Relaxed surfaces of C3Ta3ZrAs2 (P2/m)

Miller indices refer to the conventional cell with roughly a = 5.6 Å, b = 3.2 Å, c = 14.0 Å, beta = 97.7°. A slab's termination, or an adsorbate's site, needn't be the most stable one. Unless it was free, the lattice is the bulk crystal's, which may come from another functional.

A (001) slab (4 As, 6 C, 6 Ta and 2 Zr atoms), relaxed in RPBE:
18
Lattice="3.2312 0 0 0 5.4635 0 0 0 27.1525" pbc="T T F"
As 1.616 1.286 7.476
As 0 3.313 7.627
Zr 0 5.443 9.605
Ta 1.616 2.73 9.828
C 0 1.812 10.968
C 1.616 4.545 10.977
Ta 1.616 0.9 12.23
Ta 0 3.659 12.274
C 0 0 13.576
C 1.616 2.732 13.576
Ta 0 1.804 14.878
Ta 1.616 4.563 14.923
C 1.616 0.919 16.175
C 0 3.651 16.184
Ta 1.616 2.733 17.325
Zr 0 0.02 17.547
As 0 2.15 19.525
As 1.616 4.178 19.676

A (001) slab with CO added as an adsorbate (8 As, 13 C, 1 O, 12 Ta and 4 Zr atoms), relaxed in RPBE with the first 20 atoms held:
38
Lattice="3.2312 5.4635 0 -3.2312 5.4635 0 0 0 27.1525" pbc="T T F"
As -1.616 6.749 6.226
As 1.616 6.749 6.226
As 0 3.313 6.377
As 0 8.776 6.377
Zr 0 5.443 8.355
Zr 0 10.906 8.355
Ta -1.616 8.194 8.578
Ta 1.616 8.194 8.578
C 0 1.812 9.718
C -1.616 4.545 9.727
C 1.616 4.545 9.727
C 0 7.276 9.718
Ta 0 3.659 11.024
Ta -1.616 6.364 10.98
Ta 1.616 6.364 10.98
Ta 0 9.123 11.024
C 0 0 12.326
C -1.616 2.732 12.326
C 1.616 2.732 12.326
C 0 5.463 12.326
Ta 0 1.8 13.628
Ta 0 7.263 13.627
Ta -1.616 4.56 13.676
Ta 1.616 4.56 13.676
C 0 3.645 14.932
C -1.616 6.38 14.924
C 1.616 6.38 14.924
C 0 9.109 14.933
Ta -1.616 8.192 16.074
Ta 1.616 8.192 16.075
Zr 0 0.017 16.295
Zr 0 5.48 16.295
As 0.001 2.148 18.28
As -0.001 7.611 18.28
As -1.615 4.152 18.431
As 1.616 4.154 18.431
C 1.652 6.451 22.683
O 1.331 7.255 23.424
